Relaxed structures: P21/c Sr2B2O5(101) on Pc Ag2ZnSiO4(010)

1 cell of Sr2B2O5(101) on 2 of Ag2ZnSiO4(010), with [010] along [100]; the film is strained by +1.7% and −4.3% in the plane and +1.4% along its normal. The learned potential PET-MAD placed the film on the substrate, for up to three pairs of terminations. DFT then relaxed up to 6 Å on each side of the interface, with the rest of the substrate held and the rest of the film rigid, and the same atoms of each slab alone.

The interface (40 Ag, 24 B, 140 O, 20 Si, 24 Sr and 20 Zn atoms), relaxed in r2SCAN+rVV10:
268
Lattice="5.4185 0 0 -0.2337 13.8935 0 0 0 60.48" pbc="T T F"
O 2.254 6.5 7.508
O 2.137 13.447 7.508
O 1.981 3.814 7.86
O 1.865 10.761 7.86
Ag 0.22 0.048 7.971
Ag 2.627 1.662 8.007
Ag 0.103 6.994 7.971
Ag 2.51 8.609 8.007
Zn 0.157 3.638 8.234
O 4.333 5.029 8.24
Zn 0.04 10.585 8.234
O 4.216 11.976 8.24
Si 2.706 5.21 8.357
Si 2.589 12.157 8.357
O 4.94 2.003 8.962
O 4.824 8.95 8.962
O 2.274 5.394 9.95
O 2.158 12.341 9.95
Si -0.013 1.705 10.516
Si -0.13 8.652 10.516
O 1.584 1.45 10.624
O 1.467 8.396 10.624
Ag -0.053 5.235 10.677
Ag -0.17 12.182 10.677
Ag 2.695 3.416 11.048
Ag 2.578 10.363 11.048
O 4.604 0.392 11.054
Zn 2.59 6.918 11.103
O 4.487 7.338 11.054
Zn 2.474 13.865 11.103
O 5.011 3.042 11.38
O 4.894 9.989 11.38
O 2.245 6.499 12.992
O 2.128 13.446 12.992
Zn -0.03 3.457 13.241
Zn -0.147 10.403 13.241
O 1.874 3.853 13.314
Ag -0.05 6.924 13.287
O 1.758 10.8 13.314
Ag -0.167 13.871 13.287
Ag 2.66 1.725 13.786
O 4.268 4.944 13.769
Ag 2.543 8.672 13.786
O 4.151 11.891 13.769
Si 2.656 5.177 13.873
Si 2.539 12.124 13.873
O 4.977 1.953 14.397
O 4.86 8.9 14.397
O 2.209 5.426 15.427
O 2.092 12.373 15.427
Si 0.005 1.704 15.952
Ag 5.311 5.198 16.038
Si -0.112 8.651 15.952
Ag 5.194 12.145 16.038
O 1.617 1.471 16.055
O 1.5 8.418 16.055
O 4.642 0.38 16.51
Ag 2.718 3.451 16.538
O 4.525 7.327 16.51
Ag 2.601 10.398 16.538
Zn 2.621 6.93 16.584
Zn 2.504 13.877 16.584
O 5.013 3.026 16.832
O 4.896 9.972 16.832
O 2.245 6.499 18.451
O 2.128 13.446 18.451
Zn -0.03 3.457 18.7
Ag -0.05 6.924 18.746
Zn -0.147 10.403 18.7
Ag -0.167 13.871 18.746
O 1.874 3.853 18.773
O 1.758 10.8 18.773
Ag 2.66 1.725 19.245
O 4.268 4.944 19.228
Ag 2.543 8.672 19.245
O 4.151 11.891 19.228
Si 2.656 5.177 19.332
Si 2.539 12.124 19.332
O 4.977 1.953 19.856
O 4.86 8.9 19.856
O 2.209 5.426 20.886
O 2.092 12.373 20.886
Si 0.005 1.704 21.411
Si -0.112 8.651 21.411
O 1.617 1.471 21.514
Ag 5.311 5.198 21.497
O 1.5 8.418 21.514
Ag 5.194 12.145 21.497
O 4.642 0.38 21.969
Ag 2.718 3.451 21.997
Zn 2.621 6.93 22.043
O 4.525 7.327 21.969
Ag 2.601 10.398 21.997
Zn 2.504 13.877 22.043
O 5.013 3.026 22.291
O 4.896 9.972 22.291
O 2.245 6.499 23.91
O 2.128 13.446 23.91
Zn -0.03 3.457 24.159
O 1.874 3.853 24.232
Ag -0.05 6.924 24.205
Zn -0.147 10.403 24.159
O 1.758 10.8 24.232
Ag -0.167 13.871 24.205
Ag 2.66 1.725 24.704
O 4.268 4.944 24.688
Ag 2.543 8.672 24.704
O 4.151 11.891 24.688
Si 2.656 5.177 24.791
Si 2.539 12.124 24.791
O 4.977 1.953 25.316
O 4.86 8.9 25.316
O 2.209 5.426 26.345
O 2.092 12.373 26.345
Si 0.005 1.704 26.87
Si -0.112 8.651 26.87
O 1.617 1.471 26.973
Ag 5.311 5.198 26.956
O 1.5 8.418 26.973
Ag 5.194 12.145 26.956
O 4.642 0.38 27.428
O 4.525 7.327 27.428
Ag 2.718 3.451 27.456
Zn 2.621 6.93 27.502
Ag 2.601 10.398 27.456
Zn 2.504 13.877 27.502
O 5.013 3.026 27.75
O 4.896 9.972 27.75
O 2.114 6.587 29.354
O 2.211 13.555 29.414
Zn 5.222 3.384 29.634
Ag 5.261 7.057 29.596
Zn -0.048 10.43 29.625
Ag 0.164 0.117 29.735
O 1.658 3.964 29.71
O 4.072 4.948 29.839
O 1.842 10.932 29.845
O 4.298 11.989 29.888
Ag 2.504 1.894 30.026
Ag 2.565 8.729 30.132
Si 2.515 5.255 30.23
Si 2.746 12.239 30.235
O 4.871 8.944 30.787
O 4.801 1.952 30.856
Ag 5.297 5.312 31.706
O 2.254 5.526 31.822
O 2.595 12.577 31.863
Si -0.065 8.685 32.341
O 1.561 1.792 32.422
Si 5.361 1.951 32.423
O 1.57 8.528 32.371
Zn 2.854 0.51 32.514
Ag 1.1 11.278 32.534
Zn 2.757 7.089 32.886
O 4.681 7.313 32.935
O 5 3.404 33.077
O 4.614 0.697 33.166
O 4.967 10.029 33.203
Ag 3.209 3.172 34.289
Sr 4.061 12.161 34.312
Sr 0.492 5.229 34.49
Ag 1.615 9.412 34.663
O 2.33 6.831 34.829
O 2.28 13.161 35.529
B 3.381 6.992 35.706
O 1.711 3.679 35.791
B 1.158 13.887 35.773
O 1.631 1.371 35.91
O 3.223 10.481 35.872
B 0.902 2.571 36.001
O 4.292 6.036 36.006
O -0.029 13.282 36.037
B 4.065 9.467 36.188
O 5.013 2.672 36.273
O 3.461 8.193 36.421
O -0.018 9.582 36.381
Sr 1.329 11.447 37.277
Sr 3.972 0.67 37.368
Sr 3.473 4.201 37.504
Sr 0.341 7.449 37.72
O 1.748 5.439 38.716
O 2.546 2.316 38.86
O 2.981 12.835 38.911
B 1.197 2.26 39.027
B 0.577 4.85 39.045
O 0.419 1.154 39.121
O 4.823 5.541 39.135
O 2.937 10.55 39.072
B 3.755 11.729 39.091
O 0.418 3.458 39.2
O 1.969 8.454 39.157
B 3.13 9.158 39.16
O 5.101 11.659 39.233
O 4.33 8.575 39.349
Sr 3.111 6.644 40.458
Sr 1.047 13.303 40.621
Sr 0.545 9.718 40.72
Sr 4.137 2.489 40.882
O 2.883 0.572 42.071
O 1.912 11.384 42.068
O 2.485 3.671 42.227
O 1.452 5.734 42.196
O 1.388 8.01 42.205
B 3.261 11.336 42.209
B 4.093 0.007 42.262
O 5.261 0.703 42.278
B 1.3 4.342 42.276
B 0.627 6.896 42.308
O 4.051 10.237 42.307
O 4.058 12.513 42.328
O 4.697 6.832 42.45
O 0.109 3.755 42.506
Sr 1.442 1.863 43.66
Sr 3.269 8.5 43.79
Sr 3.906 4.933 43.926
Sr 0.314 11.571 44.051
O 1.647 9.681 45.208
O 2.475 6.598 45.265
O 3.117 0.919 45.384
O 3.126 3.195 45.41
B 1.126 6.538 45.408
B 0.457 9.093 45.437
O 1.91 12.73 45.44
B 3.914 2.095 45.505
O 0.362 5.425 45.52
O 0.302 7.701 45.514
O 4.69 9.764 45.486
B 3.079 13.426 45.452
O 5.263 2.045 45.643
O 4.289 12.858 45.641
Sr 3.039 10.944 46.831
Sr 1.208 3.71 46.995
Sr 0.707 0.125 47.093
Sr 4.065 6.788 47.255
O 2.087 1.782 48.41
O 2.86 4.834 48.365
B 3.435 1.676 48.544
O 1.384 12.241 48.519
O 4.249 2.851 48.641
B 4.048 4.251 48.575
O 5.23 4.927 48.636
O 1.391 9.944 48.562
B 0.598 11.145 48.649
O 4.168 0.549 48.652
O 2.34 7.83 48.732
B 1.183 8.551 48.721
O 4.667 11.114 48.787
O -0.028 8.018 48.958
Sr 1.39 5.966 50.167
Sr 3.726 9.313 50.241
Sr 3.207 12.755 50.245
Sr 0.614 2.307 50.343
O 3.683 5.555 51.198
O 2.4 3.589 51.384
B 3.617 4.204 51.548
O 0.127 12.296 51.459
O 1.841 0.311 51.626
O 2.078 10.821 51.562
B 0.741 11.034 51.652
B 0.369 13.642 51.663
O 4.902 0.519 51.764
B 4.175 6.706 51.867
O -0.137 10.046 51.947
O 4.689 3.531 52.028
O 3.219 7.661 52.039
O 0.065 6.832 52.153
Sr 3.27 1.792 52.77
Sr 1.343 8.614 52.968

The strained slab of P21/c Sr2B2O5(101) alone (24 B, 60 O and 24 Sr atoms), relaxed in r2SCAN+rVV10:
108
Lattice="5.4185 0 0 -0.2337 13.8935 0 0 0 32" pbc="T T F"
Sr 0.415 4.816 6.914
Sr 3.916 11.637 7.096
O 1.686 6.61 7.695
O 3.939 5.748 7.803
O 2.495 9.892 7.81
O 1.899 3.379 7.902
B 2.998 6.718 7.98
O 2.278 12.896 8.085
B 1.021 2.388 8.193
O -0.079 13.107 8.244
B 1.157 13.668 8.19
O 5.103 2.605 8.283
B 3.564 9.223 8.303
O 1.639 1.124 8.354
O 4.773 9.85 8.492
O 3.519 7.866 8.629
Sr 1.161 11.117 9.523
Sr 3.97 0.664 9.603
Sr 3.447 4.115 9.617
Sr 0.363 7.458 9.699
O 1.778 5.411 10.884
O 2.513 2.309 11.06
B 0.571 4.869 11.131
O 4.829 5.586 11.134
B 1.161 2.272 11.196
O 1.942 8.501 11.206
O 2.928 10.573 11.233
O 3.006 12.872 11.189
O 0.376 1.174 11.318
O 0.367 3.474 11.283
B 3.126 9.173 11.285
B 3.745 11.747 11.308
O 5.093 11.64 11.438
O 4.314 8.585 11.49
Sr 3.113 6.634 12.601
Sr 1.049 13.293 12.765
Sr 0.547 9.708 12.864
Sr 4.139 2.478 13.025
O 2.885 0.562 14.214
O 1.914 11.374 14.212
O 1.454 5.724 14.339
O 1.39 8 14.348
O 5.263 0.693 14.421
O 2.487 3.661 14.37
B 1.302 4.332 14.419
B 3.263 11.326 14.352
B 3.861 13.89 14.405
B 0.629 6.885 14.451
O 4.053 10.227 14.451
O 4.06 12.503 14.471
O 0.111 3.745 14.649
O 4.699 6.822 14.593
Sr 1.444 1.853 15.803
Sr 3.271 8.49 15.934
Sr 3.908 4.923 16.069
Sr 0.316 11.56 16.195
O 2.477 6.588 17.409
O 1.649 9.671 17.351
O 3.119 0.909 17.527
B 3.916 2.085 17.649
O 3.127 3.185 17.553
B 1.128 6.527 17.551
B 0.459 9.083 17.58
O 4.692 9.754 17.629
O 1.912 12.72 17.583
B 3.081 13.416 17.596
O 0.364 5.415 17.663
O 0.304 7.691 17.658
O 5.266 2.035 17.786
O 4.291 12.848 17.784
Sr 3.041 10.934 18.974
Sr 1.21 3.7 19.138
Sr 0.708 0.115 19.237
Sr 4.067 6.778 19.398
O 2.862 4.824 20.509
O 2.089 1.772 20.553
B 3.437 1.665 20.687
B 4.05 4.241 20.718
O 1.393 9.934 20.705
O 1.386 12.231 20.663
O 4.17 0.539 20.796
O 4.251 2.841 20.785
O 5.232 4.917 20.779
B 0.6 11.135 20.792
O 2.342 7.82 20.875
B 1.186 8.541 20.864
O 4.669 11.104 20.93
O -0.026 8.007 21.101
Sr 1.391 5.956 22.31
Sr 3.728 9.303 22.384
Sr 3.209 12.745 22.389
Sr 0.616 2.297 22.486
O 3.685 5.544 23.341
O 2.402 3.579 23.527
O 0.129 12.286 23.602
B 3.619 4.194 23.692
O 2.08 10.811 23.706
O 1.843 0.301 23.769
B 0.743 11.024 23.795
B 0.371 13.632 23.806
O 4.904 0.509 23.908
B 4.177 6.696 24.01
O -0.135 10.036 24.09
O 4.691 3.521 24.171
O 3.222 7.651 24.183
O 0.067 6.822 24.296
Sr 3.272 1.782 24.913
Sr 1.345 8.603 25.111
